Relaxed crystal structures

Si2Sb3 (P-6m2), relaxed in r2SCAN+rVV10:
{"group": "P-6m2", "cell": {"a": 4.05, "c": 9.107}, "sites": [["Si", "2g", 0, 0, 0.3733], ["Sb", "1c", "1/3", "2/3", 0], ["Sb", "2i", "2/3", "1/3", 0.2361]]}

Si2Sb3 (P-3m1), relaxed in r2SCAN+rVV10:
{"group": "P-3m1", "cell": {"a": 4.032, "c": 20.944}, "sites": [["Sb", "2d", "1/3", "2/3", 0.0389], ["Sb", "2c", 0, 0, 0.1954], ["Si", "2d", "2/3", "1/3", 0.2517], ["Si", "2d", "2/3", "1/3", 0.3624], ["Sb", "2d", "1/3", "2/3", 0.4188]]}

Si2Sb3 (P-3m1), relaxed in r2SCAN+rVV10:
{"group": "P-3m1", "cell": {"a": 4.032, "c": 153.26}, "sites": [["Si", "2d", "1/3", "2/3", 0.0024], ["Si", "2d", "1/3", "2/3", 0.0177], ["Si", "2c", 0, 0, 0.0225], ["Si", "2c", 0, 0, 0.0378], ["Si", "2d", "2/3", "1/3", 0.0426], ["Si", "2d", "2/3", "1/3", 0.0579], ["Si", "2d", "1/3", "2/3", 0.0627], ["Si", "2d", "1/3", "2/3", 0.078], ["Si", "2c", 0, 0, 0.0827], ["Si", "2c", 0, 0, 0.0981], ["Si", "2d", "2/3", "1/3", 0.1028], ["Si", "2d", "2/3", "1/3", 0.1182], ["Si", "2d", "1/3", "2/3", 0.1229], ["Si", "2d", "1/3", "2/3", 0.1383], ["Si", "2c", 0, 0, 0.1429], ["Si", "2c", 0, 0, 0.1581], ["Sb", "2d", "2/3", "1/3", 0.1659], ["Sb", "2c", 0, 0, 0.1869], ["Sb", "2d", "1/3", "2/3", 0.1975], ["Sb", "2d", "2/3", "1/3", 0.2151], ["Sb", "2c", 0, 0, 0.2258], ["Sb", "2d", "1/3", "2/3", 0.2434], ["Sb", "2d", "2/3", "1/3", 0.2542], ["Sb", "2c", 0, 0, 0.2713], ["Sb", "2d", "1/3", "2/3", 0.2821], ["Sb", "2d", "2/3", "1/3", 0.2992], ["Sb", "2c", 0, 0, 0.31], ["Sb", "2d", "1/3", "2/3", 0.3271], ["Sb", "2d", "2/3", "1/3", 0.3379], ["Sb", "2c", 0, 0, 0.355], ["Sb", "2d", "1/3", "2/3", 0.3658], ["Sb", "2d", "2/3", "1/3", 0.383], ["Sb", "2c", 0, 0, 0.3938], ["Sb", "2d", "1/3", "2/3", 0.4109], ["Sb", "2d", "2/3", "1/3", 0.4217], ["Sb", "2c", 0, 0, 0.4388], ["Sb", "2d", "1/3", "2/3", 0.4496], ["Sb", "2d", "2/3", "1/3", 0.4667], ["Sb", "2c", 0, 0, 0.4775], ["Sb", "2d", "1/3", "2/3", 0.4946]]}

Si2Sb3 (P21/m), relaxed in r2SCAN+rVV10:
{"group": "P2_1/m", "cell": {"a": 7.618, "b": 4.067, "c": 69.63, "beta": 88.31}, "sites": [["Si", "2e", 0.9979, 0.25, 0.0092], ["Si", "2e", 0.4972, 0.25, 0.0092], ["Si", "2e", 0.2422, 0.25, 0.0291], ["Si", "2e", 0.7421, 0.25, 0.0288], ["Si", "2e", 0.2373, 0.75, 0.0477], ["Si", "2e", 0.7372, 0.75, 0.0471], ["Si", "2e", 0.9786, 0.75, 0.0671], ["Si", "2e", 0.4851, 0.75, 0.0672], ["Si", "2e", 0.9723, 0.25, 0.0855], ["Si", "2e", 0.4815, 0.25, 0.0856], ["Si", "2e", 0.2214, 0.25, 0.1043], ["Si", "2e", 0.7218, 0.25, 0.1063], ["Si", "2e", 0.2164, 0.75, 0.1223], ["Si", "2e", 0.7166, 0.75, 0.1252], ["Si", "2e", 0.9734, 0.75, 0.1434], ["Si", "2e", 0.4493, 0.75, 0.1431], ["Sb", "2e", 0.0149, 0.25, 0.1665], ["Sb", "2e", 0.3988, 0.25, 0.1663], ["Sb", "2e", 0.205, 0.75, 0.2084], ["Sb", "2e", 0.6994, 0.25, 0.2078], ["Sb", "2e", 0.3685, 0.25, 0.2307], ["Sb", "2e", 0.8674, 0.75, 0.23], ["Sb", "2e", 0.5449, 0.75, 0.265], ["Sb", "2e", 0.0432, 0.25, 0.2648], ["Sb", "2e", 0.7091, 0.25, 0.2872], ["Sb", "2e", 0.2087, 0.75, 0.2869], ["Sb", "2e", 0.8874, 0.75, 0.321], ["Sb", "2e", 0.387, 0.25, 0.321], ["Sb", "2e", 0.0515, 0.25, 0.3432], ["Sb", "2e", 0.5514, 0.75, 0.3432], ["Sb", "2e", 0.2305, 0.75, 0.377], ["Sb", "2e", 0.7304, 0.25, 0.377], ["Sb", "2e", 0.3944, 0.25, 0.3992], ["Sb", "2e", 0.8944, 0.75, 0.3992], ["Sb", "2e", 0.5744, 0.75, 0.4329], ["Sb", "2e", 0.0744, 0.25, 0.4329], ["Sb", "2e", 0.7381, 0.25, 0.4552], ["Sb", "2e", 0.2381, 0.75, 0.4552], ["Sb", "2e", 0.9182, 0.75, 0.4889], ["Sb", "2e", 0.4182, 0.25, 0.4889]]}

Si2Sb3 (C2/c), relaxed in r2SCAN+rVV10:
{"group": "C2/c", "cell": {"a": 8.882, "b": 105.419, "c": 6.342, "beta": 133.33}, "sites": [["Si", "8f", 0.1655, 0.2044, 0.4804], ["Si", "8f", 0.1669, 0.2409, 0.4807], ["Si", "8f", 0.1666, 0.2774, 0.4806], ["Si", "8f", 0.1666, 0.3136, 0.4803], ["Si", "8f", 0.1689, 0.2044, 0.8542], ["Si", "8f", 0.17, 0.2409, 0.8562], ["Si", "8f", 0.1698, 0.2774, 0.8558], ["Si", "8f", 0.1697, 0.3137, 0.8549], ["Sb", "8f", 0.0229, 0.3961, 0.042], ["Sb", "8f", 0.0245, 0.0443, 0.5441], ["Sb", "8f", 0.0239, 0.1036, 0.5429], ["Sb", "8f", 0.0242, 0.4556, 0.0437], ["Sb", "8f", 0.025, 0.0144, 0.045], ["Sb", "8f", 0.025, 0.4856, 0.545], ["Sb", "8f", 0.0258, 0.0728, 0.0466], ["Sb", "8f", 0.0256, 0.3687, 0.547], ["Sb", "8f", 0.0257, 0.4271, 0.5465], ["Sb", "8f", 0.0268, 0.1311, 0.0486], ["Sb", "8f", 0.2195, 0.1633, 0.4921], ["Sb", "8f", 0.2189, 0.1633, 0.9416]]}

Si2Sb3 (P-1), relaxed in r2SCAN+rVV10:
{"group": "P-1", "cell": {"a": 7.664, "b": 7.645, "c": 43.051, "alpha": 89.6, "beta": 93.1, "gamma": 120}, "sites": [["Si", "2i", 0.0093, 0.0046, 0.0275], ["Si", "2i", 0.5117, 0.0045, 0.0274], ["Si", "2i", 0.0109, 0.5051, 0.0271], ["Si", "2i", 0.51, 0.5034, 0.0276], ["Si", "2i", 0.1825, 0.3417, 0.046], ["Si", "2i", 0.6871, 0.3413, 0.0457], ["Si", "2i", 0.1845, 0.8413, 0.0448], ["Si", "2i", 0.6834, 0.8389, 0.0465], ["Si", "2i", 0.1995, 0.3522, 0.1009], ["Si", "2i", 0.7131, 0.3499, 0.1005], ["Si", "2i", 0.206, 0.8514, 0.0991], ["Si", "2i", 0.7035, 0.8458, 0.1018], ["Si", "2i", 0.3814, 0.1923, 0.1151], ["Si", "2i", 0.8774, 0.1805, 0.121], ["Si", "2i", 0.374, 0.687, 0.1198], ["Si", "2i", 0.8845, 0.6849, 0.119], ["Sb", "2i", 0.3869, 0.1535, 0.1738], ["Sb", "2i", 0.8527, 0.1004, 0.1816], ["Sb", "2i", 0.9803, 0.7349, 0.1787], ["Sb", "2i", 0.358, 0.7301, 0.18], ["Sb", "2i", 0.748, 0.366, 0.2105], ["Sb", "2i", 0.2406, 0.3481, 0.2098], ["Sb", "2i", 0.4093, 0.1265, 0.2678], ["Sb", "2i", 0.7452, 0.7964, 0.2668], ["Sb", "2i", 0.0829, 0.4693, 0.2706], ["Sb", "2i", 0.7557, 0.1284, 0.3024], ["Sb", "2i", 0.0852, 0.8079, 0.3032], ["Sb", "2i", 0.4356, 0.4703, 0.3028], ["Sb", "2i", 0.1107, 0.1424, 0.3544], ["Sb", "2i", 0.4461, 0.8114, 0.3545], ["Sb", "2i", 0.7787, 0.478, 0.3544], ["Sb", "2i", 0.4582, 0.1491, 0.3886], ["Sb", "2i", 0.7907, 0.8152, 0.3888], ["Sb", "2i", 0.1256, 0.4827, 0.3885], ["Sb", "2i", 0.8107, 0.1575, 0.44], ["Sb", "2i", 0.1445, 0.8239, 0.44], ["Sb", "2i", 0.4772, 0.4909, 0.4401], ["Sb", "2i", 0.1568, 0.1622, 0.4743], ["Sb", "2i", 0.4905, 0.8292, 0.4743], ["Sb", "2i", 0.8238, 0.4958, 0.4743]]}

Si2Sb3 (C2/m), relaxed in r2SCAN+rVV10:
{"group": "C2/m", "cell": {"a": 17.581, "b": 4.06, "c": 10.002, "beta": 123.29}, "sites": [["Si", "4i", 0.2508, 0, 0.2109], ["Si", "4i", 0.8787, 0, 0.0482], ["Sb", "4i", 0.8613, 0, 0.2901], ["Sb", "4i", 0.4901, 0, 0.1332], ["Sb", "4i", 0.8118, 0, 0.6039]]}

Si2Sb3 (Cmce), relaxed in r2SCAN+rVV10:
{"group": "Cmce", "cell": {"a": 4.022, "b": 156.979, "c": 5.309}, "sites": [["Si", "8f", 0, 0.0061, 0.1282], ["Si", "8f", 0, 0.0183, 0.8718], ["Si", "8f", 0, 0.0306, 0.1282], ["Si", "8f", 0, 0.0428, 0.8715], ["Si", "8f", 0, 0.0549, 0.1297], ["Si", "8f", 0, 0.067, 0.8719], ["Sb", "8f", 0, 0.0823, 0.0633], ["Sb", "8f", 0, 0.104, 0.5608], ["Sb", "8f", 0, 0.1218, 0.4395], ["Sb", "8f", 0, 0.1432, 0.9392], ["Sb", "8f", 0, 0.161, 0.0607], ["Sb", "8f", 0, 0.1823, 0.5607], ["Sb", "8f", 0, 0.2002, 0.4393], ["Sb", "8f", 0, 0.2215, 0.9393], ["Sb", "8f", 0, 0.2393, 0.0607]]}
